Relaxed structures: P63/mmc TlInS2(10-10) on I-42m Cu2WS4(001)

2 cells of TlInS2(10-10) on 4 of Cu2WS4(001), with [1-210] along [110]; the film is strained by +2.7% and −0.7% in the plane and −0.3% along its normal. The learned potential PET-MAD placed the film on the substrate, for up to three pairs of terminations. DFT then relaxed up to 6 Å on each side of the interface, with the rest of the substrate held and the rest of the film rigid, and the same atoms of each slab alone.

The interface (32 Cu, 28 In, 120 S, 28 Tl and 16 W atoms), relaxed in r2SCAN+rVV10:
224
Lattice="5.3975 5.3975 0 -10.7949 10.7949 0 0 0 57.6" pbc="T T F"
S 1.407 1.408 6.615
S -1.409 3.987 6.615
S 3.988 3.987 6.615
S -3.991 6.806 6.615
S 1.407 6.806 6.615
S -6.807 9.384 6.615
S -1.409 9.384 6.615
S -3.991 12.203 6.615
Cu 0 2.694 7.918
W 2.698 2.698 7.903
Cu -2.701 5.398 7.915
Cu 2.697 5.398 7.915
Cu -5.397 8.092 7.918
W -2.7 8.096 7.903
Cu 0 8.092 7.918
W 2.698 8.096 7.903
Cu -8.098 10.795 7.915
Cu -2.701 10.795 7.915
Cu -5.397 13.489 7.918
W -2.7 13.493 7.903
S 1.409 3.984 9.201
S -1.416 6.807 9.201
S 3.982 6.807 9.201
S -3.988 9.381 9.201
S 1.409 9.381 9.201
S -6.813 12.205 9.201
S -1.416 12.205 9.201
S -3.988 14.779 9.201
S 1.288 1.288 11.733
S -1.288 4.109 11.733
S 4.109 4.109 11.733
S -4.109 6.685 11.733
S 1.288 6.685 11.733
S -6.685 9.507 11.733
S -1.288 9.507 11.733
S -4.109 12.083 11.733
W 0 0 13.022
Cu 0 2.699 13.022
W -5.397 5.397 13.022
Cu -2.699 5.397 13.022
W 0 5.397 13.022
Cu 2.699 5.397 13.022
Cu -5.397 8.096 13.022
Cu 0 8.096 13.022
Cu -8.096 10.795 13.022
W -5.397 10.795 13.022
Cu -2.699 10.795 13.022
Cu -5.397 13.494 13.022
S -1.288 1.288 14.311
S -4.109 4.109 14.311
S 1.288 4.109 14.311
S -6.685 6.685 14.311
S -1.288 6.685 14.311
S -9.507 9.507 14.311
S -4.109 9.507 14.311
S -6.685 12.083 14.311
S 1.411 1.411 16.785
S -1.411 3.987 16.785
S 3.987 3.987 16.785
S -3.987 6.808 16.785
S 1.411 6.808 16.785
S -6.808 9.384 16.785
S -1.411 9.384 16.785
S -3.987 12.206 16.785
W -2.699 2.699 18.074
Cu 0 2.699 18.074
W 2.699 2.699 18.074
Cu -2.699 5.397 18.074
Cu 2.699 5.397 18.074
W -8.096 8.096 18.074
Cu -5.397 8.096 18.074
W -2.699 8.096 18.074
Cu 0 8.096 18.074
Cu -8.096 10.795 18.074
Cu -2.699 10.795 18.074
Cu -5.397 13.494 18.074
S -1.411 1.411 19.363
S -3.987 3.987 19.363
S 1.411 3.987 19.363
S -6.808 6.808 19.363
S -1.411 6.808 19.363
S -9.384 9.384 19.363
S -3.987 9.384 19.363
S -6.808 12.206 19.363
S 1.301 1.301 21.722
S 4.103 4.103 21.723
S -1.341 4.166 21.901
S 1.238 6.745 21.901
S -6.63 9.455 21.902
S -4.051 12.034 21.902
S -4.109 6.687 22.062
S -1.283 9.513 22.062
W 0.003 0.004 22.989
Cu 0.025 2.701 23.037
Cu 2.704 5.379 23.038
Cu -8.096 10.82 23.039
Cu -5.416 13.5 23.04
W 0.006 5.398 23.187
W -5.398 10.802 23.188
Cu -2.689 5.386 23.333
Cu -5.41 8.107 23.332
Cu 0.018 8.093 23.333
Cu -2.702 10.814 23.333
W -5.394 5.401 23.358
S -1.272 1.28 24.314
S 1.357 4.047 24.336
S -9.519 9.527 24.318
S -6.749 12.153 24.337
S -4.093 4.1 24.633
S -1.206 6.611 24.616
S -6.696 6.703 24.633
S -4.185 9.59 24.617
Tl 0.017 0.039 26.921
Tl 2.725 2.732 26.903
S -0.38 3.134 27.493
S 2.31 5.828 27.491
S -7.682 10.438 27.493
S -4.988 13.128 27.492
In -2.506 2.554 28.806
In 0.189 5.258 28.804
In -8.264 8.318 28.811
In -5.56 11.01 28.809
S -2.297 5.041 29.717
S 0.404 7.744 29.718
S -5.776 8.527 29.722
S -3.073 11.23 29.723
Tl 1.361 1.394 29.837
Tl 4.058 4.088 29.837
Tl -5.386 5.439 30.643
Tl -2.686 8.135 30.642
S -1.582 1.632 31.001
S 1.113 4.335 31.001
S -9.189 9.243 31.002
S -6.485 11.938 31.002
In -1.359 4.101 32.012
In 1.339 6.799 32.012
In -6.714 9.475 32.014
In -4.016 12.174 32.014
Tl 0.006 0.044 33.102
Tl 2.705 2.743 33.102
S -3.719 3.754 33.102
S -1.02 6.453 33.102
S -7.049 7.118 33.103
S -4.35 9.817 33.103
S -0.3 3.07 34.21
S 2.399 5.769 34.21
Tl -4.039 6.79 34.21
Tl -1.34 9.489 34.21
S -7.771 10.506 34.208
S -5.072 13.204 34.208
In -2.685 2.735 35.314
In 0.013 5.434 35.314
In -8.086 8.137 35.314
In -5.387 10.836 35.314
Tl 1.356 1.394 36.42
Tl 4.054 4.092 36.42
S -2.369 5.103 36.419
S 0.329 7.802 36.419
S -5.7 8.468 36.421
S -3.001 11.166 36.421
S -1.649 1.721 37.527
S 1.05 4.42 37.527
Tl -5.388 5.44 37.527
Tl -2.689 8.139 37.527
S -9.12 9.156 37.526
S -6.422 11.855 37.526
In -1.336 4.085 38.632
In 1.363 6.783 38.632
In -6.737 9.487 38.632
In -4.038 12.185 38.632
Tl 0.006 0.044 39.737
Tl 2.705 2.743 39.737
S -3.719 3.754 39.737
S -1.02 6.453 39.737
S -7.049 7.118 39.738
S -4.35 9.817 39.738
S -0.3 3.07 40.845
S 2.399 5.769 40.845
Tl -4.039 6.79 40.845
Tl -1.34 9.489 40.845
S -7.771 10.506 40.843
S -5.072 13.204 40.843
In -2.685 2.735 41.949
In 0.013 5.434 41.949
In -8.086 8.137 41.949
In -5.387 10.836 41.949
Tl 1.356 1.394 43.055
Tl 4.054 4.092 43.055
S -2.369 5.103 43.055
S 0.329 7.802 43.055
S -5.7 8.468 43.056
S -3.001 11.166 43.056
S -1.649 1.721 44.163
S 1.05 4.42 44.163
Tl -5.388 5.44 44.163
Tl -2.689 8.139 44.163
S -9.12 9.156 44.161
S -6.422 11.855 44.161
In -1.318 4.08 45.244
In 1.381 6.779 45.244
In -6.755 9.496 45.242
In -4.056 12.195 45.242
S -3.792 3.845 46.205
S -1.093 6.544 46.205
S -6.986 7.033 46.209
S -4.287 9.731 46.209
Tl 0.008 0.043 46.708
Tl 2.707 2.742 46.708
Tl -4.04 6.794 47.453
Tl -1.342 9.492 47.453
S -0.448 3.205 47.615
S 2.251 5.904 47.615
S -7.626 10.375 47.611
S -4.928 13.074 47.611
In -2.955 3.016 48.427
In -0.256 5.715 48.427
In -7.816 7.869 48.431
In -5.118 10.567 48.431
S -2.456 5.214 49.707
S 0.243 7.913 49.707
S -5.622 8.372 49.715
S -2.923 11.071 49.715
Tl -5.385 5.443 50.94
Tl -2.686 8.141 50.94

The strained slab of P63/mmc TlInS2(10-10) alone (28 In, 56 S and 28 Tl atoms), relaxed in r2SCAN+rVV10:
112
Lattice="5.3975 5.3975 0 -10.7949 10.7949 0 0 0 38.4" pbc="T T F"
Tl 0.014 0.046 6.975
Tl 2.713 2.745 6.975
S -0.234 2.989 8.119
S 2.465 5.688 8.119
S -7.837 10.595 8.121
S -5.139 13.294 8.121
In -2.433 2.487 9.392
In 0.266 5.186 9.392
In -8.337 8.396 9.394
In -5.638 11.095 9.394
S -2.247 4.997 10.216
S 0.452 7.696 10.216
S -5.824 8.584 10.218
S -3.125 11.283 10.218
Tl 1.361 1.394 10.41
Tl 4.06 4.093 10.41
Tl -5.387 5.442 11.146
Tl -2.688 8.14 11.146
S -1.585 1.638 11.614
S 1.113 4.337 11.614
S -9.185 9.244 11.615
S -6.486 11.943 11.615
In -1.356 4.101 12.584
In 1.343 6.8 12.584
In -6.715 9.479 12.586
In -4.016 12.178 12.586
Tl 0.008 0.046 13.67
Tl 2.706 2.745 13.67
S -3.718 3.756 13.67
S -1.019 6.455 13.67
S -7.048 7.121 13.671
S -4.349 9.819 13.671
S -0.299 3.072 14.778
S 2.4 5.771 14.778
Tl -4.037 6.792 14.778
Tl -1.339 9.491 14.778
S -7.77 10.508 14.776
S -5.071 13.207 14.776
In -2.684 2.737 15.882
In 0.015 5.436 15.882
In -8.085 8.139 15.882
In -5.386 10.838 15.882
Tl 1.357 1.396 16.988
Tl 4.056 4.095 16.988
S -2.368 5.106 16.988
S 0.331 7.804 16.988
S -5.698 8.47 16.989
S -3 11.169 16.989
S -1.648 1.723 18.096
S 1.051 4.422 18.096
Tl -5.387 5.443 18.096
Tl -2.688 8.141 18.096
S -9.119 9.159 18.094
S -6.421 11.857 18.094
In -1.335 4.087 19.2
In 1.364 6.786 19.2
In -6.736 9.489 19.2
In -4.037 12.187 19.2
Tl 0.008 0.046 20.305
Tl 2.706 2.745 20.305
S -3.718 3.756 20.305
S -1.019 6.455 20.305
S -7.048 7.121 20.306
S -4.349 9.819 20.306
S -0.299 3.072 21.413
S 2.4 5.771 21.413
Tl -4.037 6.792 21.413
Tl -1.339 9.491 21.413
S -7.77 10.508 21.411
S -5.071 13.207 21.411
In -2.684 2.737 22.518
In 0.015 5.436 22.518
In -8.085 8.139 22.517
In -5.386 10.838 22.517
Tl 1.357 1.396 23.623
Tl 4.056 4.095 23.623
S -2.368 5.106 23.623
S 0.331 7.804 23.623
S -5.698 8.47 23.624
S -3 11.169 23.624
S -1.648 1.723 24.731
S 1.051 4.422 24.731
Tl -5.387 5.443 24.731
Tl -2.688 8.141 24.731
S -9.119 9.159 24.729
S -6.421 11.857 24.729
In -1.316 4.082 25.812
In 1.382 6.781 25.812
In -6.754 9.499 25.811
In -4.055 12.197 25.811
S -3.791 3.847 26.773
S -1.092 6.546 26.773
S -6.985 7.035 26.777
S -4.286 9.733 26.777
Tl 0.009 0.045 27.276
Tl 2.708 2.744 27.276
Tl -4.039 6.796 28.021
Tl -1.34 9.494 28.021
S -0.447 3.208 28.183
S 2.252 5.906 28.183
S -7.625 10.377 28.18
S -4.926 13.076 28.18
In -2.954 3.018 28.995
In -0.255 5.717 28.995
In -7.815 7.871 28.999
In -5.116 10.57 28.999
S -2.455 5.216 30.276
S 0.244 7.915 30.276
S -5.621 8.375 30.283
S -2.922 11.073 30.283
Tl -5.384 5.445 31.508
Tl -2.685 8.143 31.508

The interface (32 Cu, 28 In, 120 S, 28 Tl and 16 W atoms), relaxed in r2SCAN+rVV10:
224
Lattice="5.3975 5.3975 0 -10.7949 10.7949 0 0 0 60.48" pbc="T T F"
S 1.407 1.408 7.712
S -1.409 3.987 7.712
S 3.988 3.987 7.712
S -3.991 6.806 7.712
S 1.407 6.806 7.712
S -6.807 9.384 7.712
S -1.409 9.384 7.712
S -3.991 12.203 7.712
Cu 0 2.694 9.015
W 2.698 2.698 9
Cu -2.701 5.398 9.011
Cu 2.697 5.398 9.011
Cu -5.397 8.092 9.015
W -2.7 8.096 9
Cu 0 8.092 9.015
W 2.698 8.096 9
Cu -8.098 10.795 9.011
Cu -2.701 10.795 9.011
Cu -5.397 13.489 9.015
W -2.7 13.493 9
S 1.409 3.984 10.298
S -1.416 6.807 10.298
S 3.982 6.807 10.298
S -3.988 9.381 10.298
S 1.409 9.381 10.298
S -6.813 12.205 10.298
S -1.416 12.205 10.298
S -3.988 14.779 10.298
S 1.288 1.288 12.83
S -1.288 4.109 12.83
S 4.109 4.109 12.83
S -4.109 6.685 12.83
S 1.288 6.685 12.83
S -6.685 9.507 12.83
S -1.288 9.507 12.83
S -4.109 12.083 12.83
W 0 0 14.119
Cu 0 2.699 14.119
W -5.397 5.397 14.119
Cu -2.699 5.397 14.119
W 0 5.397 14.119
Cu 2.699 5.397 14.119
Cu -5.397 8.096 14.119
Cu 0 8.096 14.119
Cu -8.096 10.795 14.119
W -5.397 10.795 14.119
Cu -2.699 10.795 14.119
Cu -5.397 13.494 14.119
S -1.288 1.288 15.408
S -4.109 4.109 15.408
S 1.288 4.109 15.408
S -6.685 6.685 15.408
S -1.288 6.685 15.408
S -9.507 9.507 15.408
S -4.109 9.507 15.408
S -6.685 12.083 15.408
S 1.411 1.411 17.882
S -1.411 3.987 17.882
S 3.987 3.987 17.882
S -3.987 6.808 17.882
S 1.411 6.808 17.882
S -6.808 9.384 17.882
S -1.411 9.384 17.882
S -3.987 12.206 17.882
W -2.699 2.699 19.171
Cu 0 2.699 19.171
W 2.699 2.699 19.171
Cu -2.699 5.397 19.171
Cu 2.699 5.397 19.171
W -8.096 8.096 19.171
Cu -5.397 8.096 19.171
W -2.699 8.096 19.171
Cu 0 8.096 19.171
Cu -8.096 10.795 19.171
Cu -2.699 10.795 19.171
Cu -5.397 13.494 19.171
S -1.411 1.411 20.46
S -3.987 3.987 20.46
S 1.411 3.987 20.46
S -6.808 6.808 20.46
S -1.411 6.808 20.46
S -9.384 9.384 20.46
S -3.987 9.384 20.46
S -6.808 12.206 20.46
S -4.089 6.661 22.85
S -1.262 9.487 22.85
S -6.748 9.562 22.908
S -4.162 12.146 22.908
S -1.233 4.059 23.02
S 1.339 6.632 23.02
S 1.267 1.294 23.122
S 4.105 4.132 23.122
W -5.396 5.397 24.146
Cu -5.409 8.099 24.076
Cu -2.701 10.808 24.075
Cu -2.694 5.4 24.189
Cu -0.001 8.093 24.189
W -5.399 10.798 24.188
W 0.004 5.394 24.312
Cu -8.091 10.771 24.345
Cu -5.372 13.491 24.344
Cu -0.009 2.699 24.428
Cu 2.7 5.408 24.428
W -10.792 10.793 24.424
S -6.719 6.72 25.356
S -4.065 9.464 25.363
S -4.108 4.109 25.454
S -1.34 6.739 25.478
S -6.617 12.016 25.626
S -1.284 1.286 25.731
S 1.237 4.162 25.717
S -9.468 9.47 25.66
S -4.228 6.975 27.596
S -1.579 9.624 27.596
Tl -6.298 9.009 28.234
Tl -3.606 11.701 28.235
In -1.959 7.355 28.542
In 0.7 10.093 28.492
S -1.984 4.668 29.09
S 0.728 7.381 29.09
Tl 0.829 4.567 29.799
Tl 3.54 7.253 29.824
S -8.313 8.32 30.473
S -5.609 11.014 30.467
S -2.442 7.837 30.917
S 0.253 10.539 30.89
In -2.669 5.361 31.623
In 0.034 8.064 31.623
In -7.827 10.527 31.736
In -5.125 13.229 31.736
S -2.869 2.869 32.542
S -0.167 5.565 32.539
S -10.318 10.32 32.574
S -7.614 13.013 32.565
Tl -6.692 6.696 32.774
Tl -4.001 9.402 32.78
Tl 0.103 2.602 33.662
Tl 2.796 5.295 33.662
S -3.592 6.285 33.905
S -0.89 8.987 33.905
S -6.931 9.635 33.936
S -4.232 12.333 33.936
In -3.941 3.943 34.931
In -1.243 6.642 34.931
In -9.335 9.336 34.931
In -6.637 12.035 34.931
S -1.555 4.274 36.037
S 1.144 6.973 36.037
Tl -5.294 7.995 36.036
Tl -2.596 10.694 36.036
S -9.02 11.704 36.036
S -6.321 14.403 36.036
Tl -1.243 1.247 37.144
Tl 1.456 3.945 37.144
S -2.277 7.661 37.142
S -8.299 8.322 37.144
S 0.422 10.36 37.142
S -5.601 11.021 37.144
In -2.592 5.293 38.248
In 0.107 7.991 38.248
In -7.986 10.686 38.249
In -5.287 13.384 38.249
S -2.904 2.925 39.355
S -0.206 5.623 39.355
Tl -6.644 6.645 39.354
Tl -3.945 9.344 39.354
S -7.67 13.054 39.354
S -4.971 15.753 39.354
Tl 0.106 2.596 40.462
Tl 2.805 5.295 40.462
S -3.626 6.312 40.46
S -0.928 9.01 40.46
S -6.95 9.671 40.462
S -4.251 12.37 40.462
In -3.941 3.943 41.566
In -1.243 6.642 41.566
In -9.335 9.336 41.566
In -6.637 12.035 41.566
S -1.555 4.274 42.673
S 1.144 6.973 42.673
Tl -5.294 7.995 42.672
Tl -2.596 10.694 42.672
S -9.02 11.704 42.671
S -6.321 14.403 42.671
Tl -1.243 1.247 43.779
Tl 1.456 3.945 43.779
S -2.277 7.661 43.777
S -8.299 8.322 43.779
S 0.422 10.36 43.777
S -5.601 11.021 43.779
In -2.592 5.293 44.883
In 0.107 7.991 44.883
In -7.986 10.686 44.884
In -5.287 13.384 44.884
S -2.904 2.925 45.99
S -0.206 5.623 45.99
Tl -6.644 6.645 45.989
Tl -3.945 9.344 45.989
S -7.67 13.054 45.989
S -4.971 15.753 45.989
Tl -0.051 2.765 47.248
Tl 2.647 5.464 47.248
S -3.631 6.339 47.158
S -0.932 9.037 47.158
S -6.977 9.672 47.186
S -4.278 12.371 47.186
In -3.837 3.857 48.16
In -1.138 6.555 48.16
In -6.712 12.105 48.203
In -4.013 14.804 48.203
S -9.169 11.861 49.241
S -6.47 14.56 49.241
S -1.703 4.423 49.413
S 0.996 7.122 49.413
Tl -5.625 8.317 49.529
Tl -2.926 11.016 49.529
S -5.743 11.134 50.448
S -3.044 13.833 50.448
Tl -1.194 1.202 50.84
Tl 1.505 3.901 50.84
In -8.276 10.976 51.467
In -5.577 13.674 51.467
S -10.325 10.325 52.73
S -7.626 13.024 52.73

The strained slab of P63/mmc TlInS2(10-10) alone (28 In, 56 S and 28 Tl atoms), relaxed in r2SCAN+rVV10:
112
Lattice="5.3975 5.3975 0 -10.7949 10.7949 0 0 0 40.32" pbc="T T F"
S -3.55 6.268 7.362
S -0.85 8.966 7.361
In -4.197 4.214 8.612
In -1.499 6.913 8.613
Tl -5.18 7.889 9.317
Tl -2.483 10.589 9.316
S -1.665 4.36 9.621
S 1.033 7.059 9.621
Tl 1.104 4.29 10.572
Tl 3.803 6.989 10.571
S -8.304 8.31 10.747
S -5.603 11.007 10.745
S -5.089 5.092 10.85
S -2.39 7.79 10.85
In -2.626 5.325 11.891
In 0.073 8.024 11.891
In -7.747 10.452 11.979
In -5.049 13.149 11.979
S -2.904 2.905 12.9
S -0.206 5.604 12.9
Tl -6.695 6.698 12.94
Tl -3.997 9.397 12.94
S -10.284 10.283 12.894
S -7.586 12.983 12.896
Tl 0.25 2.449 13.985
Tl 2.949 5.148 13.985
S -3.601 6.298 14.102
S -0.902 8.997 14.103
S -6.886 9.589 14.219
S -4.188 12.288 14.219
In -3.928 3.929 15.194
In -1.23 6.628 15.194
In -9.323 9.322 15.194
In -6.624 12.021 15.194
S -1.542 4.26 16.301
S 1.157 6.959 16.301
Tl -5.282 7.981 16.3
Tl -2.583 10.679 16.3
S -9.007 11.69 16.3
S -6.308 14.389 16.3
Tl -1.23 1.233 17.408
Tl 1.468 3.931 17.408
S -2.264 7.647 17.406
S -8.287 8.308 17.408
S 0.435 10.346 17.406
S -5.588 11.007 17.408
In -2.579 5.279 18.512
In 0.12 7.977 18.512
In -7.973 10.672 18.512
In -5.275 13.37 18.512
S -2.891 2.91 19.619
S -0.193 5.609 19.619
Tl -6.631 6.631 19.618
Tl -3.932 9.33 19.618
S -7.657 13.04 19.617
S -4.959 15.738 19.617
Tl 0.119 2.582 20.725
Tl 2.818 5.281 20.725
S -3.613 6.298 20.723
S -0.915 8.996 20.723
S -6.937 9.657 20.725
S -4.238 12.356 20.725
In -3.928 3.929 21.829
In -1.23 6.628 21.829
In -9.323 9.322 21.83
In -6.624 12.021 21.83
S -1.542 4.26 22.936
S 1.157 6.959 22.936
Tl -5.282 7.981 22.935
Tl -2.583 10.679 22.935
S -9.007 11.69 22.935
S -6.308 14.389 22.935
Tl -1.23 1.233 24.043
Tl 1.468 3.931 24.043
S -2.264 7.647 24.041
S -8.287 8.308 24.043
S 0.435 10.346 24.041
S -5.588 11.007 24.043
In -2.579 5.279 25.147
In 0.12 7.977 25.147
In -7.973 10.672 25.147
In -5.275 13.37 25.147
S -2.891 2.91 26.254
S -0.193 5.609 26.254
Tl -6.631 6.631 26.253
Tl -3.932 9.33 26.253
S -7.657 13.04 26.253
S -4.959 15.738 26.253
S -3.618 6.324 27.422
S -0.92 9.023 27.422
S -6.964 9.658 27.45
S -4.265 12.357 27.45
Tl -0.039 2.751 27.511
Tl 2.66 5.45 27.511
In -3.824 3.843 28.424
In -1.126 6.541 28.424
In -6.699 12.091 28.466
In -4 14.79 28.466
S -9.156 11.847 29.505
S -6.458 14.546 29.505
S -1.69 4.409 29.676
S 1.008 7.108 29.676
Tl -5.612 8.303 29.792
Tl -2.913 11.001 29.792
S -5.73 11.12 30.711
S -3.032 13.819 30.711
Tl -1.181 1.188 31.103
Tl 1.518 3.887 31.103
In -8.263 10.962 31.731
In -5.564 13.66 31.731
S -10.312 10.311 32.994
S -7.613 13.01 32.994
